Relaxed crystal structures

Mg4(CN2)N2 (Pnma), relaxed in r2SCAN:
{"group": "Pnma", "cell": {"a": 10.144, "b": 3.172, "c": 12.455}, "sites": [["Mg", "4c", 0.1062, 0.25, 0.0495], ["Mg", "4c", 0.1451, 0.25, 0.6376], ["Mg", "4c", 0.3641, 0.25, 0.3405], ["Mg", "4c", 0.3834, 0.25, 0.7377], ["C", "4c", 0.1186, 0.25, 0.4255], ["N", "4c", 0.0181, 0.25, 0.3697], ["N", "4c", 0.0193, 0.25, 0.8871], ["N", "4c", 0.2216, 0.25, 0.4768], ["N", "4c", 0.2438, 0.25, 0.2022]]}

Sc2(CN2)3 (R-3c), relaxed in r2SCAN:
{"group": "R-3c", "cell": {"a": 5.958, "c": 28.96}, "sites": [["Sc", "12c", 0, 0, 0.1649], ["C", "18e", 0.3026, 0, 0.25], ["N", "36f", 0.0011, 0.4021, 0.957]]}

Sr4(CN2)N2 (Pnma), relaxed in r2SCAN:
{"group": "Pnma", "cell": {"a": 12.27, "b": 3.815, "c": 14.417}, "sites": [["Sr", "4c", 0.0946, 0.25, 0.185], ["Sr", "4c", 0.1591, 0.25, 0.7607], ["Sr", "4c", 0.3752, 0.25, 0.4674], ["Sr", "4c", 0.3866, 0.25, 0.9028], ["C", "4c", 0.3515, 0.25, 0.097], ["N", "4c", 0.013, 0.25, 0.8795], ["N", "4c", 0.2204, 0.25, 0.3302], ["N", "4c", 0.2598, 0.25, 0.0622], ["N", "4c", 0.4448, 0.25, 0.1298]]}

Mg2VN3 (Cmc21), relaxed in r2SCAN:
{"group": "Cmc2_1", "cell": {"a": 9.849, "b": 5.788, "c": 5.05}, "sites": [["Mg", "8b", 0.1648, 0.1661, 0], ["V", "4a", 0, 0.3361, 0.4943], ["N", "4a", 0, 0.3641, 0.1296], ["N", "8b", 0.1484, 0.1839, 0.5824]]}

Mg3BN3 (P63/mmc), relaxed in PBE0:
{"group": "P6_3/mmc", "cell": {"a": 3.533, "c": 16.022}, "sites": [["Mg", "2b", 0, 0, 0.25], ["Mg", "4f", "1/3", "2/3", 0.1229], ["B", "2a", 0, 0, 0], ["N", "2c", "1/3", "2/3", 0.25], ["N", "4e", 0, 0, 0.0834]]}

Mg3BN3 (P63/mmc), relaxed in r2SCAN0:
{"group": "P6_3/mmc", "cell": {"a": 3.518, "c": 15.944}, "sites": [["Mg", "2b", 0, 0, 0.25], ["Mg", "4f", "1/3", "2/3", 0.1229], ["B", "2a", 0, 0, 0], ["N", "2c", "1/3", "2/3", 0.25], ["N", "4e", 0, 0, 0.0835]]}
